Relaxed surfaces of Co2GaPb (Fm-3m)

Miller indices refer to the conventional cell with roughly a = 6.1 Å. A slab's termination, or an adsorbate's site, needn't be the most stable one. Unless it was free, the lattice is the bulk crystal's, which may come from another functional.

A (100) slab (12 Co, 6 Ga and 6 Pb atoms, net moment 11.8 μB), relaxed in RPBE with the first 12 atoms held:
24
Lattice="4.4284 0 0 0 8.8567 0 0 0 23.814" pbc="T T F"
Co 2.214 0 10.341
Co 0 2.214 10.341
Co 2.214 4.428 10.341
Co 0 6.643 10.341
Pb 0 0 11.907
Ga 2.214 2.214 11.907
Pb 0 4.428 11.907
Ga 2.214 6.643 11.907
Co 2.214 0 13.473
Co 0 2.214 13.473
Co 2.214 4.428 13.473
Co 0 6.643 13.473
Pb 2.214 6.641 6.561
Co 0 6.642 7.932
Pb 2.214 2.214 8.388
Ga 0 4.463 8.896
Ga 0 8.821 8.897
Co 2.214 6.642 9.272
Co 2.214 2.214 14.542
Ga 0 0.036 14.917
Ga 0 4.394 14.918
Pb 2.214 6.643 15.426
Co 0 2.215 15.882
Pb 2.214 2.216 17.253

A (100) slab (12 Co, 6 Ga and 6 Pb atoms, net moment 11.7 μB), relaxed in RPBE with the first 14 atoms held:
24
Lattice="4.4284 0 0 0 8.8567 0 0 0 23.814" pbc="T T F"
Pb 2.214 6.641 5.311
Co 0 6.642 6.682
Pb 2.214 2.214 7.138
Ga 0 4.463 7.646
Ga 0 8.821 7.647
Co 2.214 6.642 8.022
Co 2.214 0 9.091
Co 0 2.214 9.091
Co 2.214 4.428 9.091
Co 0 6.643 9.091
Pb 0 0 10.657
Ga 2.214 2.214 10.657
Pb 0 4.428 10.657
Ga 2.214 6.643 10.657
Co 0 2.215 12.128
Co 2.214 0.044 12.227
Co 2.214 4.383 12.228
Co 0 6.644 12.29
Co 2.214 2.213 13.308
Ga 0 0.05 13.655
Ga 0 4.384 13.655
Pb 2.214 6.643 14.176
Co 0 2.218 14.594
Pb 2.214 2.222 15.992

A (100) slab with O added as an adsorbate (24 Co, 12 Ga, 1 O and 12 Pb atoms, net moment 25.6 μB), relaxed in RPBE with the first 28 atoms held:
49
Lattice="8.8567 0 0 0 8.8567 0 0 0 23.814" pbc="T T F"
Pb 2.214 6.641 5.311
Pb 6.643 6.641 5.311
Co 0 6.642 6.682
Co 4.428 6.642 6.682
Pb 2.214 2.214 7.138
Pb 6.643 2.214 7.138
Ga 0 4.463 7.646
Ga 4.428 4.463 7.646
Ga 0 8.821 7.647
Ga 4.428 8.821 7.647
Co 2.214 6.642 8.022
Co 6.643 6.642 8.022
Co 2.214 0 9.091
Co 6.643 0 9.091
Co 0 2.214 9.091
Co 4.428 2.214 9.091
Co 2.214 4.428 9.091
Co 6.643 4.428 9.091
Co 0 6.643 9.091
Co 4.428 6.643 9.091
Pb 0 0 10.657
Pb 4.428 0 10.657
Ga 2.214 2.214 10.657
Ga 6.643 2.214 10.657
Pb 0 4.428 10.657
Pb 4.428 4.428 10.657
Ga 2.214 6.643 10.657
Ga 6.643 6.643 10.657
Co 4.533 2.232 12.071
Co 0.124 2.201 12.164
Co 6.605 4.6 12.211
Co 2.152 8.806 12.201
Co 2.198 4.224 12.284
Co 8.764 6.68 12.309
Co 4.152 6.559 12.37
Co 6.515 0.507 12.59
Co 2.433 2.098 13.447
Co 6.892 2.636 13.51
Ga 0.081 0.114 13.625
Ga 4.411 4.287 13.638
Ga 8.802 4.404 13.561
Ga 4.159 8.743 13.658
Pb 6.547 6.669 14.156
Pb 2.063 6.529 14.279
Co 4.743 2.022 14.457
Co 0.324 2.329 14.74
Pb 6.864 0.873 15.741
O 0.745 2.395 16.437
Pb 2.962 2.468 16.366

A (100) slab with O added as an adsorbate (24 Co, 12 Ga, 1 O and 12 Pb atoms, net moment 25.1 μB), relaxed in RPBE with the first 28 atoms held:
49
Lattice="8.8567 0 0 0 8.8567 0 0 0 23.814" pbc="T T F"
Pb 2.214 6.641 5.311
Pb 6.643 6.641 5.311
Co 0 6.642 6.682
Co 4.428 6.642 6.682
Pb 2.214 2.214 7.138
Pb 6.643 2.214 7.138
Ga 0 4.463 7.646
Ga 4.428 4.463 7.646
Ga 0 8.821 7.647
Ga 4.428 8.821 7.647
Co 2.214 6.642 8.022
Co 6.643 6.642 8.022
Co 2.214 0 9.091
Co 6.643 0 9.091
Co 0 2.214 9.091
Co 4.428 2.214 9.091
Co 2.214 4.428 9.091
Co 6.643 4.428 9.091
Co 0 6.643 9.091
Co 4.428 6.643 9.091
Pb 0 0 10.657
Pb 4.428 0 10.657
Ga 2.214 2.214 10.657
Ga 6.643 2.214 10.657
Pb 0 4.428 10.657
Pb 4.428 4.428 10.657
Ga 2.214 6.643 10.657
Ga 6.643 6.643 10.657
Co 0 2.214 12.115
Co 4.428 2.212 12.13
Co 2.221 0.104 12.233
Co 6.636 0.104 12.233
Co 2.223 4.312 12.237
Co 6.634 4.312 12.237
Co 0 6.641 12.284
Co 4.428 6.638 12.326
Co 2.21 2.207 13.483
Co 6.646 2.207 13.483
Ga 4.428 0.029 13.644
Ga 0 0.095 13.567
Ga 0 4.322 13.57
Ga 4.428 4.383 13.649
Pb 2.194 6.638 14.171
Pb 6.662 6.638 14.171
Co 4.428 2.203 14.595
Co 0 2.204 14.725
Pb 2.411 2.167 16.304
Pb 6.446 2.167 16.304
O 0 2.193 16.498
